Relaxed structures: Fm-3m LiF(100) on F-43m BeTe(100)

4 cells of LiF(100) on 2 of BeTe(100), with [01-1] along [001]; the film is strained by +0.6% and +0.6% in the plane and −0.2% along its normal. The learned potential PET-MAD placed the film on the substrate, for up to three pairs of terminations. DFT then relaxed up to 6 Å on each side of the interface, with the rest of the substrate held and the rest of the film rigid, and the same atoms of each slab alone.

The interface (14 Be, 36 F, 36 Li and 14 Te atoms), relaxed in r2SCAN+rVV10:
100
Lattice="3.9915 3.9915 0 -3.9915 3.9915 0 0 0 50.4" pbc="T T F"
Te -1.991 3.789 7.221
Te 1.998 4.192 7.223
Be -1.915 5.987 7.466
Be 0.003 0.01 8.685
Be 0.004 3.984 8.688
Te 0.015 1.995 10.144
Te -0.015 5.99 10.135
Be -1.996 1.996 11.541
Be 1.996 1.996 11.541
Te -1.996 3.992 12.952
Te 1.996 3.992 12.952
Be 0 0 14.364
Be 0 3.991 14.364
Te 0 1.996 15.775
Te 0 5.987 15.775
Be -1.996 1.996 17.186
Be 1.996 1.996 17.186
Te -1.996 3.992 18.597
Te 1.996 3.992 18.597
Be 0 0 20.008
Be 0 3.989 20.007
Te -0.001 1.994 21.42
Te -0.001 5.986 21.416
Be -1.995 5.987 22.825
Be 1.994 5.987 22.825
Te -2.114 3.991 24.261
Te 2.113 3.991 24.261
Be 0 3.996 25.207
F -0.001 4 26.773
Li -2.113 3.997 27.164
Li 2.114 3.996 27.163
Li 0 1.884 27.301
F -1.994 2.001 27.339
F 1.994 2.002 27.339
Li 0 6.108 27.298
F 0 0.004 27.414
Li 0 0.005 29.31
Li -1.997 1.999 29.255
F 0 2.038 29.283
Li 1.996 2.001 29.255
F -1.959 3.996 29.288
F 1.958 3.996 29.288
F 0 5.955 29.282
Li -0.001 3.996 29.408
F 0 0.004 31.272
F -1.996 2 31.282
Li 0 1.999 31.286
F 1.996 2 31.282
Li -2 3.996 31.28
F 0 3.995 31.308
Li 1.998 3.996 31.28
Li -0.001 5.994 31.286
Li -0.001 0.003 33.27
Li -1.996 1.999 33.27
F -0.001 1.998 33.27
Li 1.995 1.998 33.27
F -1.996 3.994 33.27
Li -0.001 3.994 33.27
F 1.995 3.994 33.27
F -0.001 5.99 33.27
F -0.001 0.003 35.249
F -1.996 1.999 35.249
Li -0.001 1.998 35.249
F 1.995 1.998 35.249
Li -1.996 3.994 35.249
F -0.001 3.994 35.249
Li 1.995 3.994 35.249
Li -0.001 5.99 35.249
Li -0.001 0.003 37.229
Li -1.996 1.999 37.229
F -0.001 1.998 37.229
Li 1.995 1.998 37.229
F -1.996 3.994 37.229
Li -0.001 3.994 37.229
F 1.995 3.994 37.229
F -0.001 5.99 37.229
F -0.001 0.003 39.208
F -1.996 1.999 39.208
Li -0.001 1.998 39.208
F 1.995 1.998 39.208
Li -1.996 3.994 39.208
F -0.001 3.994 39.208
Li 1.995 3.994 39.208
Li -0.001 5.99 39.208
Li -1.991 2 41.2
F 0.001 1.998 41.189
Li -3.987 3.996 41.2
F -1.995 3.994 41.189
Li 0.005 3.996 41.2
F 1.997 3.994 41.189
Li -1.991 5.991 41.2
F 0.001 5.99 41.189
Li 0.002 1.997 43.127
Li -1.994 3.993 43.127
Li 1.998 3.993 43.127
Li 0.002 5.988 43.127
F 0.002 0.003 43.208
F -1.994 1.999 43.208
F 1.998 1.999 43.208
F 0.002 3.995 43.208

The strained slab of Fm-3m LiF(100) alone (36 F and 36 Li atoms), relaxed in r2SCAN+rVV10:
72
Lattice="3.9915 3.9915 0 -3.9915 3.9915 0 0 0 30.24" pbc="T T F"
F 0.002 0.015 7.175
F -1.994 2.011 7.175
Li 0.002 2.009 7.235
F 1.997 2.011 7.174
Li -1.993 4.006 7.234
F 0.001 4.007 7.175
Li 1.998 4.006 7.233
Li 0.001 6.002 7.234
Li 0.001 0.015 9.167
Li -1.996 2.01 9.166
F 0.001 2.011 9.179
Li 1.997 2.011 9.169
F -1.995 4.007 9.179
Li 0.001 4.005 9.167
F 1.997 4.007 9.18
F 0.001 6.003 9.18
F 0.001 0.017 11.159
F -1.995 2.012 11.159
Li -0.001 2.011 11.16
F 1.996 2.012 11.159
Li -1.996 4.007 11.16
F 0 4.008 11.159
Li 1.996 4.007 11.16
Li 0 6.002 11.159
Li -0.001 0.017 13.142
Li -1.996 2.013 13.142
F -0.001 2.013 13.142
Li 1.995 2.013 13.142
F -1.996 4.008 13.142
Li -0.001 4.008 13.142
F 1.995 4.008 13.142
F -0.001 6.004 13.142
F -0.001 0.017 15.122
F -1.996 2.013 15.122
Li -0.001 2.013 15.122
F 1.995 2.013 15.122
Li -1.996 4.008 15.122
F -0.001 4.008 15.122
Li 1.995 4.008 15.122
Li -0.001 6.004 15.122
Li -0.001 0.017 17.101
Li -1.996 2.013 17.101
F -0.001 2.013 17.101
Li 1.995 2.013 17.101
F -1.996 4.008 17.101
Li -0.001 4.008 17.101
F 1.995 4.008 17.101
F -0.001 6.004 17.101
F -0.001 0.017 19.081
F -1.996 2.013 19.081
Li -0.001 2.013 19.081
F 1.995 2.013 19.081
Li -1.996 4.008 19.081
F -0.001 4.008 19.081
Li 1.995 4.008 19.081
Li -0.001 6.004 19.081
Li 0.005 0.018 21.073
Li -1.991 2.014 21.073
F 0.001 2.013 21.062
Li 2.001 2.014 21.073
F -1.995 4.008 21.062
Li 0.005 4.01 21.073
F 1.996 4.008 21.062
F 0.001 6.004 21.062
Li 0.002 2.011 23
Li -1.994 4.007 23
Li 1.998 4.007 23
Li 0.002 6.002 23
F 0.002 0.017 23.081
F -1.994 2.013 23.081
F 1.998 2.013 23.081
F 0.002 4.009 23.081

The interface (14 Be, 36 F, 36 Li and 14 Te atoms), relaxed in r2SCAN+rVV10:
100
Lattice="3.9915 3.9915 0 -3.9915 3.9915 0 0 0 53.76" pbc="T T F"
Te -1.99 3.984 7.272
Be -3.439 3.992 9.03
Be -0.546 3.994 9.037
Te 0 1.996 10.282
Te 0.002 5.991 10.284
Be 1.996 2.022 11.707
Be 1.996 5.963 11.707
Te -1.996 3.992 13.11
Te 1.996 3.992 13.11
Be 0 0 14.521
Be 0 3.991 14.521
Te 0 1.996 15.932
Te 0 5.987 15.932
Be -1.996 1.996 17.343
Be 1.996 1.996 17.343
Te -1.996 3.992 18.755
Te 1.996 3.992 18.755
Be 0 0 20.166
Be 0 3.991 20.166
Te -0.006 1.996 21.583
Te -0.004 5.988 21.559
Be -1.975 5.987 22.971
Be 1.964 5.99 22.975
Te -2.005 3.996 24.407
Te 1.988 3.991 24.4
Be -0.014 0.536 25.669
Be -0.006 3.465 25.668
Te -0.033 2.002 27.41
Li 0.747 1.206 30.639
Li -1.263 3.206 30.636
F 0.737 3.21 30.588
Li 2.733 3.203 30.635
F -1.256 5.201 30.575
Li 0.739 5.202 30.638
F 2.733 5.198 30.592
F 0.736 7.198 30.571
F 0.739 1.21 32.584
F -1.261 3.208 32.583
Li 0.736 3.207 32.574
F 2.733 3.205 32.584
Li -1.258 5.202 32.574
F 0.736 5.205 32.586
Li 2.733 5.201 32.574
Li 0.736 7.197 32.573
Li 0.736 1.212 34.566
Li -1.261 3.208 34.565
F 0.736 3.208 34.562
Li 2.731 3.207 34.565
F -1.26 5.204 34.563
Li 0.735 5.204 34.565
F 2.732 5.204 34.562
F 0.736 7.2 34.563
F 0.736 1.213 36.546
F -1.26 3.209 36.546
Li 0.735 3.208 36.546
F 2.731 3.208 36.546
Li -1.26 5.204 36.546
F 0.735 5.204 36.546
Li 2.731 5.204 36.546
Li 0.735 7.2 36.546
Li 0.736 1.213 38.526
Li -1.26 3.209 38.526
F 0.735 3.208 38.526
Li 2.731 3.208 38.526
F -1.26 5.204 38.526
Li 0.735 5.204 38.526
F 2.731 5.204 38.526
F 0.735 7.2 38.526
F 0.736 1.213 40.505
F -1.26 3.209 40.505
Li 0.735 3.208 40.505
F 2.731 3.208 40.505
Li -1.26 5.204 40.505
F 0.735 5.204 40.505
Li 2.731 5.204 40.505
Li 0.735 7.2 40.505
Li 0.736 1.213 42.484
Li -1.26 3.209 42.484
F 0.735 3.208 42.484
Li 2.731 3.208 42.484
F -1.26 5.204 42.484
Li 0.735 5.204 42.484
F 2.731 5.204 42.484
F 0.735 7.2 42.484
F 0.737 1.212 44.466
F -1.259 3.208 44.466
Li 0.741 3.21 44.477
F 2.733 3.208 44.466
Li -1.255 5.205 44.477
F 0.737 5.204 44.466
Li 2.737 5.205 44.477
Li 0.741 7.201 44.477
Li 0.738 1.211 46.404
Li -1.258 3.207 46.404
Li 2.734 3.207 46.404
Li 0.738 5.202 46.404
F 0.738 3.209 46.485
F -1.258 5.205 46.485
F 2.734 5.205 46.485
F 0.738 7.2 46.485
